Relaxed structures: Fddd Sc2S3(001) on Ia-3 Dy2O3(110)

4 cells of Sc2S3(001) on 2 of Dy2O3(110), with [010] along [001]; the film is strained by +1.8% and +1.2% in the plane and −0.5% along its normal. The learned potential PET-MAD placed the film on the substrate, for up to three pairs of terminations. DFT then relaxed up to 6 Å on each side of the interface, with the rest of the substrate held and the rest of the film rigid, and the same atoms of each slab alone.

The interface (80 Dy, 120 O, 96 S and 64 Sc atoms), relaxed in r2SCAN+rVV10:
360
Lattice="6.1025 8.6302 0 -12.205 8.6302 0 0 0 53.76" pbc="T T F"
O 0.855 4.252 7.255
O -8.381 10.965 7.316
O 0.773 10.965 7.316
O -2.197 12.883 7.255
Dy -7.895 8.844 7.441
Dy 1.259 8.844 7.441
O -2.51 5.915 7.473
O -6.71 6.97 7.513
O 2.444 6.97 7.513
O -5.561 14.545 7.473
Dy 1.538 2.22 7.622
Dy -1.514 10.85 7.622
Dy -4.55 6.518 7.651
Dy 4.603 6.518 7.651
O -0.663 1.954 7.825
Dy -1.242 4.162 7.799
O -3.714 10.584 7.825
Dy -4.293 12.792 7.799
O -9.94 8.647 7.864
O -0.786 8.647 7.864
Dy -7.433 5.336 8.966
Dy 1.72 5.336 8.966
O -5.121 5.219 9.243
O -3.91 7.819 9.204
O 5.244 7.819 9.204
O -8.172 13.849 9.243
Dy -1.712 7.254 9.28
O -6.963 9.442 9.265
O 2.191 9.442 9.265
Dy -4.764 15.884 9.28
Dy -7.804 11.621 9.356
Dy 1.349 11.621 9.356
O 2.08 3.1 9.541
O -2.562 3.377 9.501
O -0.466 5.39 9.501
O -0.971 11.73 9.541
O -5.613 12.008 9.501
O -3.517 14.021 9.501
Dy -1.689 1.255 9.606
Dy -4.74 9.885 9.606
O -9.888 8.53 10.916
O -0.734 8.53 10.916
O -7.102 6.427 10.992
O 2.052 6.427 10.992
Dy -4.781 6.618 11.036
Dy 4.372 6.618 11.036
O -0.462 2.306 11.181
O -3.514 10.936 11.181
Dy -1.512 4.323 11.255
O -2.577 6.33 11.319
Dy -7.633 8.63 11.268
Dy 1.521 8.63 11.268
Dy -4.564 12.954 11.255
O -5.628 14.96 11.319
Dy -10.474 10.652 11.484
Dy -1.32 10.652 11.484
O -8.157 10.84 11.484
O 0.997 10.84 11.484
O -5.364 8.703 11.579
O 3.79 8.703 11.579
Dy -10.483 7.412 12.881
Dy -1.329 7.412 12.881
O -2.576 3.229 12.956
O -0.475 5.247 13.045
O -5.106 5.572 12.967
O -5.628 11.86 12.956
O -3.526 13.878 13.045
O -8.157 14.202 12.967
Dy -1.329 1.357 13.121
Dy -7.431 5.672 13.121
Dy 1.722 5.672 13.121
Dy -4.38 9.987 13.121
O 2.054 3.459 13.198
O -0.997 12.089 13.198
O -8.301 7.831 13.276
O 0.852 7.831 13.276
O -11.353 9.435 13.287
O -2.199 9.435 13.287
Dy -4.774 3.375 13.362
Dy -7.825 12.006 13.362
Dy -1.722 4.454 14.749
O -5.25 8.624 14.67
O 3.904 8.624 14.67
Dy -4.774 13.084 14.749
O -2.324 6.708 14.759
O -5.375 15.338 14.759
O -8.427 10.47 14.902
O 0.727 10.47 14.902
Dy 1.526 2.158 14.99
Dy -4.577 6.473 14.99
Dy 4.577 6.473 14.99
Dy -1.526 10.788 14.99
O -0.727 2.476 15.078
O -3.779 11.106 15.078
O -6.83 6.237 15.221
O 2.324 6.237 15.221
Dy -7.431 8.491 15.231
Dy 1.722 8.491 15.231
O -3.904 4.321 15.31
O -6.955 12.951 15.31
Dy -1.329 0.94 16.618
Dy -4.38 9.57 16.618
O 2.199 3.51 16.693
O -0.852 5.114 16.704
O -0.852 12.14 16.693
O -3.904 13.744 16.704
O -11.208 9.486 16.782
O -2.054 9.486 16.782
Dy -1.722 7.273 16.858
O -8.679 7.698 16.935
O 0.475 7.698 16.935
Dy -7.825 11.588 16.858
Dy 1.329 11.588 16.858
Dy -4.774 15.904 16.858
O -4.048 7.374 17.013
O 5.106 7.374 17.013
O -6.577 9.716 17.024
O 2.576 9.716 17.024
Dy -7.825 5.533 17.099
Dy 1.329 5.533 17.099
O -3.779 4.233 18.407
O -6.83 12.863 18.407
O -0.997 2.112 18.496
Dy 1.329 2.297 18.486
O -4.048 10.743 18.496
Dy -1.722 10.927 18.486
O -6.577 6.612 18.639
O 2.576 6.612 18.639
Dy -1.526 4.315 18.727
Dy -7.628 8.63 18.727
Dy 1.526 8.63 18.727
Dy -4.577 12.945 18.727
O -8.679 10.648 18.815
O 0.475 10.648 18.815
O 0.727 4.397 19.047
Dy -4.38 6.334 18.968
O -2.054 6.518 18.958
O -2.324 13.028 19.047
Dy -7.431 14.964 18.968
O -5.106 15.148 18.958
O 0.47 7.529 20.428
O -11.233 9.872 20.432
Dy -7.402 11.718 20.398
Dy 1.688 11.733 20.364
O -8.694 7.581 20.484
O 2.566 9.55 20.503
O -2.027 9.88 20.456
Dy -1.36 1.358 20.586
Dy -7.421 5.682 20.584
Dy 1.713 5.667 20.608
O -4.023 7.788 20.605
O -6.576 9.553 20.579
Dy -4.365 9.991 20.597
O -2.228 3.517 20.744
O -5.28 5.131 20.682
O 5.076 7.776 20.683
O -5.208 12.162 20.685
Dy -1.728 7.691 20.82
O -8.303 13.747 20.799
Dy -4.811 16.334 20.831
O 0.771 4.36 22.183
Dy 1.348 8.745 22.231
O -8.474 10.974 22.225
O 0.724 10.954 22.236
O -2.035 12.894 22.158
Dy -7.879 8.767 22.283
O -2.313 6.226 22.426
Dy -4.606 6.484 22.442
O -5.447 14.863 22.418
Dy 1.488 2.183 22.48
Dy 4.507 6.489 22.505
Dy -1.499 10.764 22.479
O 2.26 6.726 22.601
O -6.842 6.84 22.569
Dy -4.365 12.846 22.641
O -0.767 1.884 22.709
Dy -1.387 4.218 22.677
O -3.708 10.583 22.693
O -10.067 8.629 22.868
O -0.853 8.603 22.87
O -5.896 11.755 23.623
O -5.14 4.872 23.729
O -3.977 7.979 23.911
Dy -7.362 5.238 24.012
O 2.408 9.503 23.956
Dy 1.577 5.215 24.16
O -3.456 14.134 24.2
O 2.044 3.143 24.306
Dy -1.887 7.423 24.288
Dy 1.385 11.526 24.314
Dy -7.934 11.725 24.292
O -8.176 13.924 24.329
Dy -4.73 15.857 24.29
O -2.434 3.445 24.422
O 5.143 7.658 24.417
Dy -4.924 9.889 24.388
O -7.2 9.351 24.535
Dy 4.369 9.855 24.533
O -0.679 5.365 24.576
O -0.987 11.505 24.618
Sc 4.419 6.576 26.005
Sc -1.676 4.482 26.105
S -3.047 9.409 26.438
S 0.009 7.386 26.493
Sc -7.608 9.156 26.509
Sc -1.515 11.443 26.528
S 0.094 0.794 26.555
S -6.234 4.967 26.637
S -9.121 7.191 26.554
S -6.232 11.356 26.614
S 2.787 4.76 26.745
S -3.275 2.477 26.792
S -2.985 5.903 27.916
S 3.204 8 27.989
S -6.26 14.615 28.002
S -0.213 3.882 28.134
Sc 1.409 6.152 28.209
Sc -10.751 8.208 28.207
Sc -1.556 8.152 28.221
S -9.116 10.275 28.249
Sc -1.537 1.641 28.341
Sc -4.647 3.896 28.314
S -6.164 8.169 28.272
Sc -4.632 10.36 28.291
S -0.14 10.383 28.3
S -3.087 12.488 28.256
Sc -7.722 5.997 28.373
Sc -7.754 12.453 28.384
Sc -1.605 4.927 30
S -0.144 7.021 30.041
Sc 4.504 7.052 29.986
S -3.119 9.324 30.026
S -0.084 0.478 30.057
S -3.102 2.886 30.095
S -6.202 4.865 30.104
S 2.955 5.057 30.066
S -9.238 7.19 30.056
Sc -7.693 9.236 30.119
S -6.18 11.324 30.085
Sc -1.609 11.401 30.125
Sc -4.65 3.853 31.889
Sc 1.453 6.011 31.889
Sc -10.752 8.168 31.889
Sc -4.65 10.326 31.889
S -0.089 3.943 31.952
S -3.109 5.921 31.951
S 2.994 8.078 31.951
S -6.191 8.258 31.952
S -9.211 10.236 31.951
S -0.089 10.415 31.952
S -3.109 12.393 31.951
S -6.191 14.73 31.952
S -0.011 0.572 33.722
S -3.188 2.818 33.723
Sc 1.452 2.772 33.661
S -6.113 4.887 33.722
S 2.915 4.975 33.723
S -0.011 7.045 33.722
S -9.29 7.133 33.723
Sc -4.651 7.087 33.661
Sc 1.452 9.244 33.661
S -3.188 9.29 33.723
S -6.113 11.36 33.722
Sc -4.651 13.559 33.661
Sc -1.598 4.932 33.783
Sc 4.504 7.09 33.783
Sc -7.701 9.248 33.783
Sc -1.598 11.405 33.783
S 0.019 3.867 35.493
S -3.214 5.995 35.495
S -6.083 8.182 35.493
S 2.889 8.153 35.495
S -9.316 10.31 35.495
S 0.02 10.34 35.493
S -3.214 12.468 35.495
S -6.083 14.655 35.493
Sc -4.649 3.853 35.556
Sc 1.454 6.01 35.556
Sc -10.751 8.168 35.556
Sc -4.649 10.325 35.556
S 0.02 0.63 37.439
S -3.216 2.76 37.439
Sc 1.452 2.773 37.376
S -6.082 4.945 37.439
S 2.887 4.917 37.439
S -9.318 7.075 37.439
Sc -4.651 7.088 37.376
S 0.02 7.103 37.439
S -3.215 9.232 37.439
Sc 1.452 9.245 37.376
S -6.082 11.418 37.439
Sc -4.65 13.56 37.376
Sc -1.6 1.695 39.148
Sc -7.702 6.01 39.148
Sc -1.6 8.167 39.148
Sc -7.702 12.482 39.148
S -0.012 3.808 39.209
S -3.188 6.054 39.211
S -6.114 8.123 39.209
S 2.914 8.211 39.211
S -0.012 10.28 39.209
S -9.291 10.369 39.211
S -3.188 12.527 39.211
S -6.114 14.596 39.209
Sc -4.651 3.85 39.272
Sc 1.451 6.007 39.272
Sc -10.754 8.165 39.272
Sc -4.651 10.322 39.272
S -0.089 0.705 40.982
S -3.108 2.683 40.98
Sc 1.451 2.773 41.043
S 2.994 4.841 40.98
S -6.192 5.02 40.982
S -9.211 6.998 40.98
Sc -4.652 7.088 41.043
S -0.089 7.177 40.982
S -3.109 9.156 40.98
Sc 1.451 9.246 41.043
S -6.192 11.492 40.982
Sc -4.652 13.561 41.043
Sc -1.598 1.694 42.797
Sc -7.701 6.009 42.797
Sc -1.599 8.166 42.797
Sc -7.701 12.481 42.797
S -0.074 3.754 42.918
S -3.121 6.109 42.917
S -6.176 8.069 42.918
S 2.981 8.267 42.917
S -0.074 10.226 42.918
S -9.224 10.424 42.917
S -3.121 12.582 42.917
S -6.176 14.541 42.918
S -0.096 0.608 44.639
S -3.098 2.773 44.639
S -6.198 4.923 44.639
S 3.004 4.93 44.639
S -9.201 7.088 44.639
S -0.096 7.08 44.639
S -3.098 9.245 44.639
S -6.198 11.396 44.639
Sc -1.597 4.926 44.73
Sc 4.506 7.083 44.73
Sc -7.699 9.241 44.73
Sc -1.597 11.399 44.73
Sc 1.456 2.772 44.772
Sc -4.646 7.087 44.772
Sc 1.456 9.245 44.772
Sc -4.646 13.56 44.772
Sc -1.594 1.692 46.224
Sc -7.696 6.007 46.224
Sc -1.594 8.165 46.224
Sc -7.696 12.48 46.224
S -0.203 3.695 46.488
S -2.99 6.161 46.484
S -6.306 8.01 46.488
S 3.112 8.319 46.484
S -0.203 10.167 46.488
S -9.092 10.476 46.484
S -2.99 12.634 46.484
S -6.306 14.482 46.488

The strained slab of Fddd Sc2S3(001) alone (96 S and 64 Sc atoms), relaxed in r2SCAN+rVV10:
160
Lattice="6.1025 8.6302 0 -12.205 8.6302 0 0 0 33.6" pbc="T T F"
S -0.219 0.469 6.785
S -3.009 2.927 6.785
S -6.321 4.784 6.785
S 3.093 5.085 6.786
S -0.219 6.941 6.785
S -9.112 7.242 6.785
S -3.009 9.4 6.785
S -6.321 11.256 6.785
Sc -1.615 4.935 7.037
Sc 4.488 7.092 7.037
Sc -7.717 9.25 7.037
Sc -1.615 11.407 7.037
Sc -1.614 1.698 8.541
Sc -4.665 3.855 8.494
Sc -7.716 6.014 8.541
Sc 1.437 6.013 8.494
Sc -10.768 8.171 8.494
Sc -1.614 8.171 8.541
Sc -4.665 10.329 8.494
Sc -7.717 12.486 8.541
S -0.118 3.856 8.628
S -3.11 6.012 8.629
S -6.22 8.171 8.628
S 2.992 8.17 8.629
S -9.213 10.327 8.629
S -0.118 10.329 8.628
S -3.11 12.485 8.629
S -6.22 14.644 8.628
S -0.085 0.524 10.351
S -3.141 2.874 10.351
S -6.187 4.84 10.351
S 2.961 5.031 10.351
S -0.085 6.997 10.351
S -9.244 7.189 10.351
S -3.141 9.346 10.351
S -6.187 11.312 10.351
Sc -1.612 4.935 10.477
Sc 4.49 7.093 10.477
Sc -7.715 9.25 10.477
Sc -1.613 11.408 10.477
Sc -4.663 3.858 12.223
Sc 1.44 6.016 12.223
Sc -10.765 8.173 12.223
Sc -4.663 10.331 12.223
S -0.102 3.948 12.286
S -3.122 5.926 12.285
S 2.981 8.084 12.285
S -6.204 8.263 12.286
S -9.224 10.241 12.285
S -0.102 10.421 12.286
S -3.122 12.399 12.285
S -6.204 14.736 12.286
Sc 1.439 2.777 13.996
Sc -4.664 7.092 13.996
Sc 1.439 9.25 13.996
Sc -4.664 13.565 13.996
S -0.024 0.577 14.057
S -3.201 2.823 14.057
S -6.126 4.892 14.057
Sc -1.611 4.938 14.117
S 2.902 4.98 14.057
S -0.024 7.05 14.057
S -9.303 7.138 14.057
Sc 4.491 7.095 14.117
Sc -7.714 9.253 14.117
S -3.201 9.296 14.057
S -6.126 11.365 14.057
Sc -1.611 11.41 14.117
S 0.007 3.873 15.827
S -3.227 6 15.829
S -6.096 8.188 15.827
S 2.876 8.158 15.829
S -9.329 10.316 15.829
S 0.007 10.345 15.827
S -3.227 12.473 15.829
S -6.096 14.66 15.827
Sc -4.662 3.858 15.89
Sc 1.441 6.015 15.89
Sc -10.764 8.173 15.89
Sc -4.662 10.33 15.89
Sc 1.439 2.778 17.71
Sc -4.663 7.093 17.71
Sc 1.439 9.25 17.71
Sc -4.663 13.566 17.71
S 0.007 0.635 17.773
S -3.228 2.765 17.773
S 2.874 4.922 17.773
S -6.095 4.95 17.773
S -9.331 7.08 17.773
S 0.007 7.108 17.773
S -3.228 9.237 17.773
S -6.095 11.423 17.773
Sc -1.613 1.7 19.482
S -0.025 3.813 19.543
Sc -7.715 6.015 19.482
S -3.201 6.059 19.545
S -6.127 8.128 19.543
Sc -1.613 8.172 19.482
S 2.901 8.217 19.545
S -0.025 10.286 19.543
S -9.303 10.374 19.545
Sc -7.715 12.488 19.482
S -3.201 12.532 19.545
S -6.127 14.601 19.543
Sc -4.664 3.855 19.606
Sc 1.438 6.013 19.606
Sc -10.767 8.17 19.606
Sc -4.664 10.328 19.606
S -0.102 0.71 21.316
S -3.121 2.688 21.315
S 2.981 4.846 21.315
S -6.205 5.025 21.316
S -9.224 7.004 21.315
S -0.102 7.183 21.316
S -3.121 9.161 21.315
S -6.204 11.498 21.316
Sc 1.438 2.778 21.378
Sc -4.665 7.093 21.378
Sc 1.438 9.251 21.378
Sc -4.665 13.566 21.378
Sc -1.611 1.699 23.132
Sc -7.714 6.014 23.132
Sc -1.611 8.171 23.132
Sc -7.714 12.487 23.132
S -0.087 3.759 23.252
S -3.134 6.114 23.252
S -6.189 8.074 23.252
S 2.968 8.272 23.252
S -0.087 10.232 23.252
S -9.236 10.429 23.252
S -3.134 12.587 23.252
S -6.189 14.547 23.252
S -0.109 0.613 24.973
S -3.111 2.778 24.974
S -6.211 4.928 24.973
S 2.991 4.935 24.974
S -9.214 7.093 24.974
S -0.109 7.086 24.973
S -3.111 9.251 24.974
S -6.211 11.401 24.973
Sc 1.444 2.777 25.107
Sc -1.609 4.931 25.064
Sc -4.659 7.092 25.107
Sc 4.493 7.089 25.064
Sc -7.712 9.246 25.064
Sc 1.444 9.25 25.107
Sc -1.609 11.404 25.064
Sc -4.659 13.565 25.107
Sc -1.607 1.697 26.559
Sc -7.709 6.012 26.559
Sc -1.607 8.17 26.559
Sc -7.709 12.485 26.559
S -0.216 3.7 26.822
S -3.003 6.166 26.819
S -6.319 8.015 26.822
S 3.1 8.324 26.819
S -0.216 10.172 26.822
S -9.105 10.481 26.819
S -3.003 12.639 26.819
S -6.319 14.487 26.822

The interface (80 Dy, 120 O, 96 S and 64 Sc atoms), relaxed in r2SCAN+rVV10:
360
Lattice="6.1025 8.6302 0 -12.205 8.6302 0 0 0 53.76" pbc="T T F"
O -3.74 7.994 7.235
O 5.414 7.994 7.235
O -7.06 9.449 7.224
O 2.094 9.449 7.224
O -5.233 5.131 7.307
Dy 1.732 5.115 7.268
Dy -1.32 13.746 7.268
O -8.284 13.761 7.307
O -0.434 5.513 7.433
O -3.485 14.143 7.433
Dy -1.75 7.255 7.486
Dy -7.833 11.553 7.469
Dy 1.32 11.553 7.469
Dy -4.801 15.885 7.486
O 2.042 3.065 7.557
O -2.672 3.267 7.62
Dy -4.907 9.812 7.646
Dy 4.247 9.812 7.646
O -1.009 11.695 7.557
O -5.723 11.897 7.62
Dy -4.766 6.594 8.85
Dy 4.388 6.594 8.85
O -9.911 8.537 8.854
O -0.758 8.537 8.854
O -7.12 6.392 8.981
O 2.034 6.392 8.981
O -0.49 2.267 9.139
Dy -1.495 4.277 9.105
O -3.541 10.897 9.139
Dy -4.546 12.907 9.105
Dy -7.655 8.612 9.171
Dy 1.499 8.612 9.171
O -2.559 6.322 9.258
O -5.611 14.952 9.258
O -5.421 8.723 9.506
O 3.733 8.723 9.506
Dy -10.522 10.642 9.457
Dy -1.368 10.642 9.457
O -8.19 10.804 9.496
O 0.964 10.804 9.496
O -2.567 3.245 10.92
O -5.09 5.603 10.897
Dy -1.329 7.393 10.871
O -5.618 11.875 10.92
O -8.141 14.234 10.897
Dy -4.38 16.023 10.871
O -0.474 5.253 11.003
O -3.526 13.883 11.003
Dy -1.348 1.363 11.083
Dy -7.429 5.671 11.099
Dy 1.725 5.671 11.099
Dy -4.399 9.993 11.083
O 2.048 3.466 11.168
O -8.321 7.826 11.242
O 0.833 7.826 11.242
O -1.004 12.096 11.168
Dy -4.761 3.39 11.321
O -11.358 9.418 11.258
O -2.204 9.418 11.258
Dy -7.813 12.021 11.321
O -5.25 8.624 12.633
O 3.904 8.624 12.633
Dy -1.722 4.454 12.712
O -2.324 6.708 12.722
Dy -4.774 13.084 12.712
O -5.375 15.338 12.722
O -8.427 10.47 12.865
O 0.727 10.47 12.865
Dy 1.526 2.158 12.953
O -0.727 2.476 13.042
Dy -4.577 6.473 12.953
Dy 4.577 6.473 12.953
Dy -1.526 10.788 12.953
O -3.779 11.106 13.042
O -6.83 6.237 13.184
O 2.324 6.237 13.184
Dy -7.431 8.491 13.194
Dy 1.722 8.491 13.194
O -3.904 4.321 13.273
O -6.955 12.951 13.273
Dy -1.329 0.94 14.581
Dy -4.38 9.57 14.581
O 2.199 3.51 14.657
O -0.852 5.114 14.667
O -11.208 9.486 14.745
O -2.054 9.486 14.745
O -0.852 12.14 14.657
O -3.904 13.744 14.667
Dy -1.722 7.273 14.822
Dy -7.825 11.588 14.822
Dy 1.329 11.588 14.822
Dy -4.774 15.904 14.822
O -8.679 7.698 14.898
O 0.475 7.698 14.898
O -4.048 7.374 14.976
O 5.106 7.374 14.976
O -6.577 9.716 14.987
O 2.576 9.716 14.987
Dy -7.825 5.533 15.062
Dy 1.329 5.533 15.062
Dy 1.329 2.297 16.449
O -3.779 4.233 16.37
Dy -1.722 10.927 16.449
O -6.83 12.863 16.37
O -0.997 2.112 16.459
O -4.048 10.743 16.459
O -6.577 6.612 16.602
O 2.576 6.612 16.602
Dy -1.526 4.315 16.69
Dy -7.628 8.63 16.69
Dy 1.526 8.63 16.69
Dy -4.577 12.945 16.69
O -8.679 10.648 16.779
O 0.475 10.648 16.779
Dy -4.38 6.334 16.931
O -2.054 6.518 16.921
Dy -7.431 14.964 16.931
O -5.106 15.148 16.921
O 0.727 4.397 17.01
O -2.324 13.028 17.01
Dy -4.38 3.097 18.318
Dy -7.432 11.727 18.318
O -8.679 7.545 18.394
O 0.475 7.545 18.394
O -11.208 9.887 18.404
O -2.054 9.887 18.404
O -6.577 9.563 18.482
O 2.576 9.563 18.482
Dy -1.329 1.357 18.559
Dy -7.431 5.672 18.559
Dy 1.722 5.672 18.559
O -4.048 7.774 18.635
O 5.106 7.774 18.635
Dy -4.38 9.987 18.559
O -2.199 3.516 18.713
O -5.25 5.12 18.724
O -5.25 12.146 18.713
O -8.301 13.75 18.724
Dy -10.876 7.691 18.799
Dy -1.722 7.691 18.799
O 0.861 4.319 20.141
O -2.195 12.943 20.124
Dy -7.813 8.784 20.201
Dy 1.303 8.77 20.19
O -8.431 11.024 20.183
O 0.743 11.033 20.211
O -2.325 6.141 20.343
Dy -4.577 6.462 20.403
Dy -10.683 10.771 20.419
Dy -1.51 10.778 20.444
O -5.363 14.78 20.352
O -6.821 6.8 20.48
Dy -7.611 15.115 20.458
O -0.753 1.887 20.629
O 2.332 6.792 20.572
O -3.783 10.572 20.633
Dy -4.351 12.817 20.642
Dy -1.317 4.153 20.655
O -10.004 8.622 20.702
O -0.875 8.636 20.698
Dy 1.728 5.226 22.114
Dy -7.385 5.303 22.059
O -3.974 7.833 22.137
O -6.888 9.525 22.148
O -5.105 5.163 22.183
O 5.367 7.755 22.238
O 2.064 9.412 22.198
Dy -1.769 7.244 22.327
Dy 1.362 11.587 22.317
Dy -7.807 11.658 22.304
Dy -4.66 15.924 22.329
O 2.111 3.097 22.378
O -2.553 3.368 22.401
O -0.448 5.415 22.449
O -5.598 12.104 22.439
O -8.168 13.915 22.361
Dy -4.706 9.873 22.518
O -0.88 11.702 22.491
O -3.516 13.999 22.513
Dy 4.389 9.792 22.57
O -7.037 6.72 23.643
O -9.706 8.697 23.552
O -0.709 8.694 23.602
O -0.336 2.345 23.689
O -3.314 11.073 23.696
Dy -4.793 6.639 23.842
Dy -1.448 4.294 24.031
O -2.704 6.088 23.957
Dy 4.585 6.656 24.033
Dy 1.463 8.439 24.111
Dy -7.573 8.779 24.134
Dy -4.46 12.844 24.059
O 3.61 8.514 24.231
Dy -10.4 10.579 24.21
Dy -1.262 10.586 24.297
O -8.222 10.975 24.282
O 1.771 5.929 24.43
O -5.374 15.139 24.519
O -5.177 8.89 24.604
O 1.113 10.896 24.562
Sc 1.857 5.112 26.277
Sc -4.481 8.97 26.441
Sc -4.604 15.453 26.374
S 0.521 2.859 26.499
S -2.846 4.452 26.517
Sc 1.734 11.065 26.453
S -5.76 6.715 26.593
S -9.045 8.79 26.561
S -2.808 10.989 26.613
S -5.785 13.12 26.586
S 3.541 6.872 26.724
S 0.365 8.876 26.655
S -2.932 14.357 28.124
Sc -1.202 3.579 28.219
S 0.405 5.791 28.247
Sc -7.384 7.757 28.242
S -2.864 7.859 28.204
S 0.326 12.107 28.249
S -8.935 12.264 28.187
Sc -4.27 5.684 28.305
Sc -1.248 9.922 28.312
S -5.82 9.957 28.283
Sc -10.35 10.096 28.297
S 3.322 10.068 28.252
Sc -7.325 14.202 28.332
S -5.794 16.503 28.284
Sc 1.929 7.916 28.423
Sc -4.275 12.155 28.358
S 0.318 2.567 30.033
S -8.853 8.832 30.049
S -2.724 4.533 30.054
Sc 1.842 4.636 30.086
S 3.382 6.665 30.13
S -5.816 6.82 30.067
Sc -4.296 8.885 30.106
S 0.345 9.023 30.121
S -2.766 10.949 30.092
Sc 1.842 11.107 30.112
S -5.737 13.31 30.127
Sc -4.282 15.418 30.087
Sc -1.216 3.527 31.918
Sc -7.319 7.843 31.918
Sc -1.216 10 31.918
Sc -7.319 14.315 31.918
S 0.325 5.595 31.98
S -2.758 7.932 31.981
S -5.778 9.91 31.98
S 3.345 10.09 31.981
S 0.325 12.068 31.98
S -8.86 12.247 31.981
S -2.758 14.405 31.981
S -5.777 16.383 31.98
Sc -1.217 6.761 33.691
Sc 4.885 8.919 33.691
Sc -7.32 11.076 33.691
Sc -1.217 13.234 33.691
S 0.246 2.492 33.752
S -2.68 4.562 33.752
Sc 1.835 4.607 33.812
S 3.423 6.719 33.752
S -5.856 6.807 33.752
S -8.782 8.877 33.752
Sc -4.267 8.922 33.812
S 0.246 8.965 33.752
S -2.68 11.034 33.752
Sc 1.835 11.08 33.812
S -5.856 13.28 33.752
Sc -4.267 15.395 33.812
S 0.22 5.67 35.524
S -2.649 7.857 35.522
S -5.883 9.985 35.524
S 3.453 10.015 35.522
S 0.22 12.143 35.524
S -8.752 12.172 35.522
S -2.649 14.33 35.522
S -5.883 16.458 35.524
Sc -1.215 3.527 35.585
Sc -7.318 7.842 35.585
Sc -1.215 10 35.585
Sc -7.318 14.315 35.585
Sc -1.217 6.762 37.405
Sc 4.886 8.92 37.405
Sc -7.319 11.077 37.405
Sc -1.217 13.235 37.405
S 0.218 2.434 37.468
S -2.649 4.62 37.468
S -5.884 6.749 37.468
S 3.454 6.777 37.468
S -8.751 8.935 37.468
S 0.218 8.907 37.468
S -2.649 11.092 37.468
S -5.884 13.222 37.468
Sc -4.268 5.684 39.177
S 0.246 5.728 39.24
S -2.68 7.797 39.238
Sc 1.834 7.842 39.177
Sc -10.371 9.999 39.177
S -5.857 10.043 39.24
S 3.422 9.955 39.238
S -8.783 12.113 39.238
Sc -4.268 12.157 39.177
S 0.246 12.201 39.24
S -2.68 14.27 39.238
S -5.857 16.516 39.24
Sc -1.218 3.524 39.301
Sc -7.32 7.84 39.301
Sc -1.218 9.997 39.301
Sc -7.32 14.312 39.301
S 0.325 2.358 41.01
S -2.758 4.694 41.011
S -5.777 6.673 41.01
S 3.345 6.852 41.011
S 0.325 8.831 41.01
S -8.86 9.009 41.011
S -2.758 11.167 41.011
S -5.777 13.146 41.01
Sc -1.218 6.763 41.072
Sc 4.885 8.92 41.072
Sc -7.32 11.078 41.072
Sc -1.218 13.235 41.072
Sc -4.267 5.683 42.827
Sc 1.835 7.841 42.827
Sc -10.37 9.998 42.827
Sc -4.267 12.156 42.827
S 0.313 5.784 42.947
S -2.743 7.743 42.947
S 3.36 9.901 42.947
S -5.79 10.099 42.947
S -8.845 12.058 42.947
S 0.313 12.256 42.947
S -2.743 14.216 42.947
S -5.79 16.571 42.947
S 0.335 2.447 44.668
S -2.764 4.597 44.668
S -5.767 6.762 44.668
S 3.338 6.755 44.668
S -8.867 8.912 44.668
S 0.335 8.92 44.668
S -2.764 11.07 44.668
S -5.767 13.235 44.668
Sc 1.837 4.6 44.759
Sc -1.212 6.762 44.802
Sc -4.265 8.915 44.759
Sc 4.89 8.919 44.802
Sc -7.315 11.077 44.802
Sc 1.837 11.073 44.759
Sc -1.212 13.234 44.802
Sc -4.265 15.388 44.759
Sc -4.263 5.682 46.254
Sc 1.84 7.839 46.254
Sc -10.365 9.997 46.254
Sc -4.263 12.154 46.254
S 0.444 5.835 46.514
S -2.872 7.684 46.517
S 3.231 9.842 46.517
S -5.659 10.15 46.514
S -8.975 11.999 46.517
S 0.444 12.308 46.514
S -2.872 14.157 46.517
S -5.659 16.623 46.514
